Relaxed structures from a DFT study of N2O adsorbed on hydroxylated monoclinic HfO2(-111), with 2.3 terminal OH, 2.3 bridging OH and 2.3 H2O per nm²

They can include metastable forms and reference structures, such as a clean host or a free molecule. Learned potentials proposed many of the starting structures, and made any amorphous part.

A slab (H24Hf36N2O85), relaxed in r2SCAN+rVV10 with the first 54 atoms held:
147
Lattice="11.8704 0 0 -4.9449 11.0328 0 0 0 28" pbc="T T F"
H 5.781 0.335 5.001
H 0.175 4.016 5.002
H 6.436 7.677 5
H 2.74 1.61 5.149
H 3.403 8.965 5.148
O 3.085 2.509 5.249
H 2.27 3.106 5.204
H 9.008 5.277 5.155
O -2.521 6.178 5.25
H 8.532 6.772 5.204
O 3.746 9.864 5.249
H 2.93 10.46 5.204
O 6.57 0.337 5.549
O 0.965 4.016 5.55
O 7.226 7.679 5.548
H 7.351 2.435 5.778
H 1.745 6.111 5.779
H -3.86 9.795 5.774
O 7.866 3.129 6.224
O 2.26 6.805 6.224
O -3.345 10.486 6.223
O 10.631 0.476 6.784
O 5.026 4.154 6.785
O -0.58 7.831 6.784
O 4.208 0.469 6.934
O -1.397 4.146 6.936
O 4.867 7.824 6.936
Hf 9.511 2.274 7.338
Hf 3.906 5.952 7.338
Hf -1.699 9.63 7.337
Hf 3.778 2.548 7.42
Hf -1.828 6.225 7.42
Hf 4.438 9.903 7.42
O 8.237 0.675 7.487
O 2.632 4.353 7.487
O -2.974 8.031 7.483
Hf 6.253 0.118 7.598
O 1.75 1.951 7.561
Hf 0.649 3.796 7.598
O 8.016 5.628 7.565
Hf 6.913 7.473 7.598
O 2.41 9.307 7.561
Hf 0.501 0.396 7.899
Hf 6.766 4.074 7.9
Hf 1.161 7.751 7.899
O 5.815 2.093 8.199
O 0.21 5.771 8.199
O 6.476 9.449 8.198
O -0.583 2.231 8.48
O 5.682 5.909 8.48
O 0.077 9.586 8.479
O 8.479 3.11 8.806
O 2.873 6.789 8.806
O -2.731 10.466 8.805
O 3.74 2.851 9.46
O -1.865 6.527 9.458
O 4.398 10.207 9.459
O 6.62 0.161 9.839
O 1.015 3.84 9.841
O 7.279 7.518 9.837
O 0.204 0.295 10.023
O 6.47 3.969 10.022
O 0.865 7.648 10.022
Hf 5.463 1.994 10.36
Hf -0.142 5.671 10.358
Hf 6.121 9.351 10.358
O 4.206 0.413 10.599
Hf -0.266 2.296 10.632
O -1.4 4.092 10.601
Hf 6 5.971 10.614
O 4.864 7.769 10.597
Hf 0.396 9.649 10.618
O 9.648 1.683 10.821
Hf 8.513 3.483 10.812
O 4.042 5.36 10.818
Hf 2.904 7.162 10.809
O -1.562 9.04 10.815
Hf -2.702 10.843 10.808
Hf 8.392 0.101 11.041
Hf 2.788 3.778 11.041
Hf -2.817 7.461 11.033
O 1.771 1.807 11.394
O 8.037 5.483 11.389
O 2.431 9.159 11.397
O 7.234 1.938 11.574
O 1.626 5.615 11.577
O -3.978 9.297 11.567
O 4.511 2.912 11.944
O -1.09 6.601 11.938
O 5.168 10.273 11.94
O -0.247 2.657 12.647
O 6.019 6.336 12.624
O 0.419 10.01 12.631
O 3.23 7.222 12.942
O -2.366 10.896 12.939
O 8.848 3.549 12.954
O 2.439 3.68 13.191
O -3.173 7.367 13.174
O 3.086 11.03 13.193
Hf 1.485 1.7 13.52
Hf 7.743 5.385 13.506
Hf 2.146 9.056 13.524
O 0.24 0.135 13.843
Hf 7.609 1.974 13.803
O 6.499 3.825 13.83
Hf 1.993 5.645 13.805
Hf -3.612 9.325 13.801
O 5.626 1.417 13.946
O 0.006 5.091 13.938
O 0.896 7.498 13.857
O 6.275 8.766 13.915
Hf 4.477 3.226 13.976
Hf -1.131 6.914 13.963
Hf 5.134 10.58 13.972
Hf -1.27 3.505 14.146
Hf 4.994 7.182 14.097
Hf -0.607 10.86 14.1
O 9.651 1.599 14.455
O 4.035 5.303 14.48
O -1.566 8.978 14.485
O 3.23 1.624 14.633
O 9.476 5.338 14.61
O 3.883 8.979 14.639
O 0.425 2.615 15.185
O 6.65 6.323 15.197
O 1.045 9.996 15.205
H 7.164 7.021 15.638
H 0.925 3.29 15.67
H 1.565 10.679 15.657
O 7.339 1.857 15.866
O 1.679 5.439 15.862
O -3.932 9.079 15.851
H 11.132 0.48 16.241
H 6.002 2.739 16.215
O 5.171 3.306 16.157
H 5.485 4.219 16.232
H 0.386 6.318 16.184
O -0.459 6.884 16.163
H 6.637 10.012 16.198
O 5.83 10.617 16.153
H -0.157 7.791 16.31
H 8.151 1.797 16.376
H 2.471 5.459 16.407
H -3.139 9.082 16.394
O 10.17 3.678 16.691
N 9.476 4.53 17.154
N 8.825 5.315 17.613

A slab (H24Hf36N2O85), relaxed in r2SCAN+rVV10 with the first 54 atoms held:
147
Lattice="11.8704 0 0 -4.9449 11.0328 0 0 0 28" pbc="T T F"
H 5.781 0.335 5.001
H 0.175 4.016 5.002
H 6.436 7.677 5
H 2.74 1.61 5.149
H 3.403 8.965 5.148
O 3.085 2.509 5.249
H 2.27 3.106 5.204
H 9.008 5.277 5.155
O -2.521 6.178 5.25
H 8.532 6.772 5.204
O 3.746 9.864 5.249
H 2.93 10.46 5.204
O 6.57 0.337 5.549
O 0.965 4.016 5.55
O 7.226 7.679 5.548
H 7.351 2.435 5.778
H 1.745 6.111 5.779
H -3.86 9.795 5.774
O 7.866 3.129 6.224
O 2.26 6.805 6.224
O -3.345 10.486 6.223
O 10.631 0.476 6.784
O 5.026 4.154 6.785
O -0.58 7.831 6.784
O 4.208 0.469 6.934
O -1.397 4.146 6.936
O 4.867 7.824 6.936
Hf 9.511 2.274 7.338
Hf 3.906 5.952 7.338
Hf -1.699 9.63 7.337
Hf 3.778 2.548 7.42
Hf -1.828 6.225 7.42
Hf 4.438 9.903 7.42
O 8.237 0.675 7.487
O 2.632 4.353 7.487
O -2.974 8.031 7.483
Hf 6.253 0.118 7.598
O 1.75 1.951 7.561
Hf 0.649 3.796 7.598
O 8.016 5.628 7.565
Hf 6.913 7.473 7.598
O 2.41 9.307 7.561
Hf 0.501 0.396 7.899
Hf 6.766 4.074 7.9
Hf 1.161 7.751 7.899
O 5.815 2.093 8.199
O 0.21 5.771 8.199
O 6.476 9.449 8.198
O -0.583 2.231 8.48
O 5.682 5.909 8.48
O 0.077 9.586 8.479
O 8.479 3.11 8.806
O 2.873 6.789 8.806
O -2.731 10.466 8.805
O 3.74 2.846 9.458
O -1.867 6.528 9.459
O 4.4 10.204 9.46
O 6.619 0.162 9.841
O 1.013 3.839 9.837
O 7.28 7.516 9.839
O 0.205 0.291 10.022
O 6.471 3.969 10.022
O 0.864 7.65 10.022
Hf 5.463 1.992 10.359
Hf -0.144 5.673 10.358
Hf 6.123 9.349 10.36
O 4.206 0.413 10.603
Hf -0.266 2.292 10.614
O -1.401 4.091 10.6
Hf 6.001 5.97 10.618
O 4.867 7.769 10.603
Hf 0.394 9.65 10.631
O 9.646 1.682 10.816
Hf 8.509 3.484 10.81
O 4.043 5.361 10.812
Hf 2.903 7.164 10.809
O -1.563 9.037 10.819
Hf -2.697 10.838 10.812
Hf 8.393 0.1 11.04
Hf 2.788 3.783 11.033
Hf -2.818 7.454 11.041
O 1.772 1.803 11.391
O 8.037 5.48 11.397
O 2.43 9.162 11.395
O 7.23 1.936 11.577
O 1.627 5.619 11.566
O -3.976 9.293 11.574
O 4.517 2.925 11.938
O -1.095 6.597 11.94
O 5.173 10.273 11.943
O -0.248 2.651 12.625
O 6.021 6.324 12.632
O 0.409 10.006 12.648
O 8.834 3.541 12.943
O 3.237 7.215 12.94
O -2.363 10.899 12.954
O 8.043 0 13.19
O 2.432 3.689 13.172
O -3.177 7.35 13.191
Hf 1.478 1.705 13.507
Hf 7.75 5.376 13.525
Hf 2.146 9.053 13.521
O 0.237 0.143 13.845
Hf 7.597 1.964 13.806
Hf 1.992 5.644 13.8
O 0.9 7.488 13.85
Hf -3.604 9.324 13.801
O 5.609 1.409 13.937
O 6.503 3.817 13.865
O 0.007 5.086 13.909
O 6.281 8.769 13.928
Hf 4.474 3.234 13.963
Hf -1.131 6.9 13.972
Hf 5.137 10.578 13.974
Hf -1.271 3.501 14.097
Hf 4.998 7.179 14.1
Hf -0.608 10.852 14.147
O 9.64 1.621 14.482
O 4.037 5.298 14.488
O -1.563 8.955 14.464
O 3.21 1.662 14.606
O 9.489 5.299 14.638
O 3.891 8.977 14.633
O 0.387 2.648 15.197
O 6.654 6.326 15.202
O 1.091 9.972 15.182
H 0.902 3.352 15.631
H 7.173 7.018 15.645
H 1.592 10.65 15.664
O 1.667 5.378 15.848
O 7.282 1.746 15.862
O -3.896 9.147 15.859
H 11.108 0.507 16.236
H 5.991 2.63 16.184
O 5.146 3.195 16.166
H 0.367 6.318 16.198
O -0.437 6.926 16.155
H -0.078 7.821 16.25
H 6.652 10.051 16.206
O 5.831 10.634 16.157
H 5.448 4.102 16.317
H 8.075 1.763 16.405
H 2.461 5.378 16.391
H -3.088 9.11 16.379
N 3.831 0.106 16.799
N 3.276 0.968 17.27
O 2.695 1.854 17.76

A slab (H24Hf36N2O85), relaxed in r2SCAN+rVV10 with the first 54 atoms held:
147
Lattice="11.8704 0 0 -4.9449 11.0328 0 0 0 28" pbc="T T F"
H 5.781 0.335 5.001
H 0.175 4.016 5.002
H 6.436 7.677 5
H 2.74 1.61 5.149
H 3.403 8.965 5.148
O 3.085 2.509 5.249
H 2.27 3.106 5.204
H 9.008 5.277 5.155
O -2.521 6.178 5.25
H 8.532 6.772 5.204
O 3.746 9.864 5.249
H 2.93 10.46 5.204
O 6.57 0.337 5.549
O 0.965 4.016 5.55
O 7.226 7.679 5.548
H 7.351 2.435 5.778
H 1.745 6.111 5.779
H -3.86 9.795 5.774
O 7.866 3.129 6.224
O 2.26 6.805 6.224
O -3.345 10.486 6.223
O 10.631 0.476 6.784
O 5.026 4.154 6.785
O -0.58 7.831 6.784
O 4.208 0.469 6.934
O -1.397 4.146 6.936
O 4.867 7.824 6.936
Hf 9.511 2.274 7.338
Hf 3.906 5.952 7.338
Hf -1.699 9.63 7.337
Hf 3.778 2.548 7.42
Hf -1.828 6.225 7.42
Hf 4.438 9.903 7.42
O 8.237 0.675 7.487
O 2.632 4.353 7.487
O -2.974 8.031 7.483
Hf 6.253 0.118 7.598
O 1.75 1.951 7.561
Hf 0.649 3.796 7.598
O 8.016 5.628 7.565
Hf 6.913 7.473 7.598
O 2.41 9.307 7.561
Hf 0.501 0.396 7.899
Hf 6.766 4.074 7.9
Hf 1.161 7.751 7.899
O 5.815 2.093 8.199
O 0.21 5.771 8.199
O 6.476 9.449 8.198
O -0.583 2.231 8.48
O 5.682 5.909 8.48
O 0.077 9.586 8.479
O 8.479 3.11 8.806
O 2.873 6.789 8.806
O -2.731 10.466 8.805
O 3.738 2.851 9.459
O -1.865 6.528 9.46
O 4.401 10.203 9.458
O 6.619 0.162 9.837
O 1.015 3.839 9.839
O 7.28 7.518 9.841
O 0.206 0.292 10.022
O 6.469 3.973 10.023
O 0.865 7.647 10.022
Hf 5.461 1.995 10.359
Hf -0.142 5.672 10.36
Hf 6.123 9.348 10.358
O 4.204 0.414 10.598
Hf -0.264 2.293 10.617
O -1.399 4.092 10.602
Hf 5.999 5.974 10.631
O 4.866 7.769 10.602
Hf 0.395 9.648 10.614
O 9.649 1.684 10.814
Hf 8.509 3.488 10.808
O 4.043 5.36 10.82
Hf 2.908 7.161 10.812
O -1.564 9.038 10.817
Hf -2.701 10.84 10.809
Hf 8.393 0.106 11.033
Hf 2.788 3.778 11.04
Hf -2.817 7.456 11.041
O 1.772 1.804 11.397
O 8.036 5.485 11.395
O 2.432 9.159 11.39
O 7.232 1.942 11.566
O 1.63 5.616 11.574
O -3.979 9.293 11.577
O 4.509 2.919 11.94
O -1.092 6.595 11.943
O 5.177 10.279 11.938
O -0.242 2.65 12.631
O 6.015 6.333 12.648
O 0.413 10.01 12.624
O 8.843 3.54 12.939
O -2.375 10.898 12.942
O 3.243 7.224 12.955
O 8.038 0.013 13.173
O 2.429 3.674 13.191
O -3.167 7.357 13.191
Hf 1.485 1.7 13.524
Hf 7.752 5.377 13.52
Hf 2.139 9.062 13.507
Hf 7.598 1.969 13.8
O 6.505 3.813 13.846
Hf 2.002 5.649 13.801
O 0.897 7.5 13.842
Hf -3.612 9.322 13.807
O 0.238 0.142 13.86
O 5.614 1.411 13.912
O 0.017 5.093 13.931
O 6.271 8.767 13.941
Hf 4.474 3.224 13.972
Hf -1.128 6.902 13.975
Hf 5.135 10.591 13.963
Hf -1.266 3.504 14.099
Hf 4.998 7.177 14.148
Hf -0.61 10.858 14.097
O 9.644 1.622 14.487
O 4.043 5.279 14.464
O -1.569 8.978 14.481
O 3.224 1.623 14.638
O -2.374 5.301 14.633
O 3.871 9.019 14.606
O 0.389 2.648 15.202
O 6.695 6.293 15.183
O 1.048 10.004 15.197
H 0.908 3.339 15.647
H 1.563 10.706 15.633
H 7.196 6.967 15.669
O 7.276 1.714 15.849
O 1.711 5.479 15.86
O -3.924 9.117 15.864
H 5.975 2.652 16.198
O 5.168 3.256 16.154
H 5.522 4.152 16.248
H 0.389 6.379 16.206
O -0.434 6.96 16.157
H -0.104 7.867 16.236
H 6.655 10 16.184
O 5.809 10.563 16.165
H 11.054 0.438 16.31
H 8.071 1.715 16.39
H 2.519 5.443 16.379
H -3.13 9.135 16.406
N 4.497 7.472 16.802
N 3.941 8.335 17.271
O 3.358 9.22 17.759
